Relaxed structures: 4H SiC(10-10) on I41/amd GdVO4(110)

2 cells of SiC(10-10) on 2 of GdVO4(110), with [1-210] along [001]; the film is strained by +2.7% and +0.6% in the plane and −0.6% along its normal. The learned potential PET-MAD placed the film on the substrate, for up to three pairs of terminations. DFT then relaxed up to 6 Å on each side of the interface, with the rest of the substrate held and the rest of the film rigid, and the same atoms of each slab alone.

The interface (56 C, 16 Gd, 64 O, 56 Si and 16 V atoms), relaxed in r2SCAN+rVV10:
208
Lattice="3.3437 5.3591 0 -8.5894 5.3591 0 0 0 51.2" pbc="T T F"
O -1.327 1.228 6.541
O -1.287 4.131 6.534
O -3.95 6.587 6.541
O -3.91 9.49 6.534
V -1.312 2.681 7.404
V -3.935 8.04 7.404
Gd -5.609 5.36 7.632
Gd 0.358 5.36 7.632
O -2.749 2.307 8.351
O 0.118 3.055 8.361
O -5.372 7.666 8.351
O -2.505 8.414 8.361
O -4.009 4.939 9.106
O 1.958 4.939 9.106
O -7.209 5.785 9.101
O -1.242 5.785 9.101
V 0 0.001 10.017
Gd -4.295 2.68 9.965
Gd 1.672 2.68 9.965
V -2.623 5.36 10.017
O -0.196 1.412 10.938
O -2.422 3.944 10.932
O -2.819 6.771 10.938
O -5.045 9.303 10.932
O -5.412 3.936 11.565
O 0.555 3.936 11.565
O -5.798 6.781 11.562
O 0.168 6.781 11.562
Gd -1.311 2.68 12.491
V -5.606 5.359 12.491
V 0.36 5.359 12.491
Gd -3.934 8.039 12.491
O -6.974 4.925 13.421
O -1.007 4.925 13.421
O -4.239 5.793 13.421
O 1.728 5.793 13.421
O 0.304 2.246 14.091
O -2.927 3.113 14.091
O -2.319 7.605 14.091
O -5.55 8.473 14.091
Gd 0 0 15.022
V -4.295 2.68 15.022
V 1.672 2.68 15.022
Gd -2.623 5.359 15.022
O -4.506 4.098 15.952
O 1.46 4.098 15.952
O -6.706 6.62 15.952
O -0.74 6.62 15.952
O -1.1 1.261 16.622
O -1.523 4.099 16.622
O -3.723 6.62 16.622
O -4.146 9.458 16.622
V -1.311 2.68 17.553
Gd -5.606 5.359 17.553
Gd 0.36 5.359 17.553
V -3.934 8.039 17.553
O -2.679 2.246 18.483
O 0.056 3.113 18.483
O -5.302 7.605 18.483
O -2.567 8.473 18.483
O -3.99 4.925 19.153
O 1.976 4.925 19.153
O -7.222 5.793 19.153
O -1.255 5.793 19.153
V 0 0 20.084
Gd -4.295 2.68 20.084
Gd 1.672 2.68 20.084
V -2.623 5.359 20.084
O -0.206 1.412 21.014
O -2.417 3.955 21.031
O -2.832 6.785 21.001
O -5.026 9.294 21.004
O -5.401 3.944 21.69
O 0.585 3.934 21.7
O -5.862 6.778 21.651
O 0.16 6.772 21.715
V -5.653 5.376 22.575
V 0.411 5.355 22.629
Gd -3.918 8.047 22.617
Gd -1.301 2.694 22.679
O -4.284 5.893 23.439
O -7.02 4.919 23.502
O 1.851 5.774 23.472
O -0.938 4.902 23.565
O -5.585 8.553 24.18
O -2.844 3.15 24.274
O -2.266 7.413 24.289
O 0.246 2.329 24.489
Gd -2.771 5.274 24.937
Gd -8.564 5.388 25.094
V -6.802 7.952 25.23
V -0.963 8.021 25.239
O -4.747 4.237 25.498
O 0.305 6.445 25.725
O -6.516 6.442 25.762
O 1.982 3.883 26.523
Si 0.245 6.627 27.336
C -1.256 7.667 27.361
C -2.861 4.948 27.47
Si -1.414 3.998 27.693
C -1.604 2.211 28.131
Si -4.357 3.987 28.128
Si -2.683 6.712 28.144
Si 0.012 1.223 28.241
Si 1.655 3.964 28.188
C 0.075 4.949 28.21
C -4.244 7.642 28.194
C -5.924 4.958 28.331
C 1.362 2.296 28.999
C 3.014 4.923 29.042
Si -5.589 6.668 28.959
Si -3.958 9.264 28.984
Si -2.199 2.619 29.985
C -3.796 3.63 29.969
Si -0.52 5.325 30
C -2.106 6.33 29.973
Si 0.816 2.618 30.806
C -0.801 3.621 30.818
Si -3.49 5.317 30.818
Si 2.491 5.289 30.824
C -5.104 6.31 30.818
C 0.884 6.299 30.828
Si -1.825 7.994 30.832
C -3.431 8.996 30.834
C 0.505 0.953 31.671
C 2.174 3.625 31.682
Si -6.46 5.3 31.675
Si -4.79 7.977 31.678
Si -1.342 3.965 32.604
C -2.958 4.976 32.614
Si 0.33 6.645 32.604
C -1.286 7.655 32.614
Si -0.028 1.284 33.46
C -1.64 2.291 33.47
Si -4.323 3.965 33.481
Si 1.643 3.964 33.46
C -5.934 4.972 33.469
C 0.032 4.97 33.47
Si -2.651 6.645 33.481
C -4.263 7.651 33.469
C 1.337 2.296 34.327
C 3.009 4.975 34.327
Si -5.635 6.646 34.336
Si -3.963 9.326 34.336
Si -2.178 2.625 35.25
Si -0.506 5.305 35.25
C -3.794 3.636 35.26
C -2.122 6.316 35.26
Si 0.807 2.624 36.106
C -0.804 3.631 36.116
Si -3.487 5.305 36.127
Si 2.479 5.304 36.106
C -5.098 6.311 36.115
C 0.868 6.31 36.116
Si -1.815 7.984 36.127
C -3.427 8.991 36.115
C 0.501 0.956 36.973
C 2.173 3.635 36.973
Si -6.471 5.306 36.982
Si -4.799 7.986 36.982
Si -1.342 3.965 37.895
C -2.958 4.976 37.906
Si 0.33 6.645 37.895
C -1.286 7.655 37.906
Si -0.028 1.284 38.752
C -1.64 2.291 38.762
Si -4.323 3.965 38.773
Si 1.643 3.964 38.752
C -5.934 4.972 38.761
C 0.032 4.97 38.762
Si -2.651 6.645 38.773
C -4.263 7.651 38.761
C 1.337 2.296 39.619
C 3.009 4.975 39.619
Si -5.635 6.646 39.628
Si -3.963 9.326 39.628
Si -2.15 2.61 40.55
C -3.787 3.631 40.558
Si -0.478 5.29 40.55
C -2.115 6.311 40.558
Si 0.807 2.626 41.407
C -0.803 3.631 41.391
Si -3.474 5.298 41.38
Si 2.479 5.306 41.407
C -5.079 6.299 41.437
C 0.869 6.311 41.391
Si -1.803 7.978 41.38
C -3.408 8.979 41.437
C 0.506 0.952 42.249
C 2.178 3.631 42.249
Si -6.51 5.33 42.237
Si -4.838 8.01 42.237
C -2.928 4.955 43.2
C -1.256 7.634 43.2
Si -1.274 3.927 43.254
Si 0.398 6.607 43.254
C -1.609 2.275 43.938
Si -4.303 3.951 43.892
C 0.063 4.954 43.938
Si -2.632 6.63 43.892
Si -0.078 1.318 44.149
Si 1.594 3.998 44.149
C -5.843 4.912 44.177
C -4.171 7.591 44.177
Si -5.73 6.703 44.707
C -7.181 7.612 44.734
Si -4.058 9.383 44.707
C -5.509 10.291 44.734

The strained slab of 4H SiC(10-10) alone (56 C and 56 Si atoms), relaxed in r2SCAN+rVV10:
112
Lattice="3.3437 5.3591 0 -8.5894 5.3591 0 0 0 30.24" pbc="T T F"
Si -1.421 4.072 6.505
C -2.883 4.984 6.482
Si 0.252 6.751 6.505
C -1.21 7.664 6.482
C -1.532 2.281 7.062
Si -4.373 4.053 7.086
C 0.14 4.959 7.062
Si -2.7 6.732 7.085
C -5.941 5.031 7.24
C -4.269 7.71 7.24
Si 0.036 1.301 7.32
Si 1.71 3.98 7.32
Si -5.579 6.667 7.988
Si -3.907 9.346 7.988
C 1.379 2.324 8.052
C 3.052 5.004 8.052
Si -2.206 2.7 8.962
C -3.797 3.693 8.963
Si -0.534 5.379 8.962
C -2.125 6.372 8.963
Si 0.813 2.678 9.85
C -0.794 3.68 9.801
Si -3.49 5.363 9.824
Si 2.484 5.357 9.849
C -5.1 6.367 9.835
C 0.878 6.359 9.801
Si -1.819 8.043 9.824
C -3.428 9.047 9.835
C 0.509 1.006 10.685
C 2.181 3.686 10.685
Si -6.448 5.347 10.684
Si -4.776 8.026 10.683
Si -1.341 4.021 11.608
C -2.957 5.031 11.618
Si 0.331 6.7 11.608
C -1.285 7.711 11.618
Si -0.027 1.34 12.465
C -1.639 2.346 12.475
Si -4.322 4.02 12.485
Si 1.644 4.019 12.465
C -5.933 5.027 12.473
C 0.033 5.026 12.475
Si -2.65 6.7 12.485
C -4.262 7.706 12.473
C 1.338 2.351 13.331
C 3.01 5.03 13.331
Si -5.634 6.702 13.341
Si -3.962 9.381 13.341
Si -2.176 2.681 14.254
C -3.793 3.691 14.264
Si -0.505 5.36 14.254
C -2.121 6.371 14.264
Si 0.808 2.68 15.111
C -0.803 3.686 15.121
Si -3.486 5.36 15.131
Si 2.48 5.359 15.111
C -5.097 6.367 15.119
C 0.868 6.366 15.121
Si -1.814 8.04 15.131
C -3.426 9.046 15.119
C 0.502 1.011 15.977
C 2.174 3.691 15.977
Si -6.47 5.362 15.986
Si -4.798 8.041 15.986
Si -1.341 4.021 16.9
C -2.957 5.031 16.91
Si 0.331 6.7 16.9
C -1.285 7.711 16.91
Si -0.027 1.34 17.756
C -1.639 2.346 17.766
Si -4.322 4.02 17.777
Si 1.644 4.019 17.756
C -5.933 5.027 17.765
C 0.033 5.026 17.766
Si -2.65 6.7 17.777
C -4.262 7.706 17.765
C 1.338 2.351 18.623
C 3.01 5.03 18.623
Si -5.634 6.702 18.632
Si -3.962 9.381 18.632
Si -2.149 2.666 19.555
C -3.786 3.687 19.562
Si -0.477 5.345 19.555
C -2.114 6.366 19.562
Si 0.808 2.681 20.412
C -0.802 3.687 20.396
Si -3.473 5.353 20.384
Si 2.48 5.361 20.412
C -5.078 6.354 20.442
C 0.87 6.366 20.396
Si -1.802 8.033 20.384
C -3.407 9.034 20.442
Si -6.508 5.386 21.241
Si -4.837 8.065 21.241
C 0.507 1.007 21.253
C 2.179 3.687 21.253
C -2.927 5.01 22.204
C -1.255 7.69 22.204
Si -1.273 3.983 22.258
Si 0.399 6.662 22.258
C -1.608 2.33 22.942
Si -4.302 4.006 22.896
C 0.064 5.01 22.942
Si -2.63 6.686 22.896
Si -0.077 1.374 23.154
Si 1.595 4.053 23.154
C -5.842 4.967 23.182
C -4.17 7.647 23.182
C 1.409 2.308 23.738
C 3.081 4.988 23.738
Si -5.729 6.759 23.711
Si -4.057 9.438 23.711
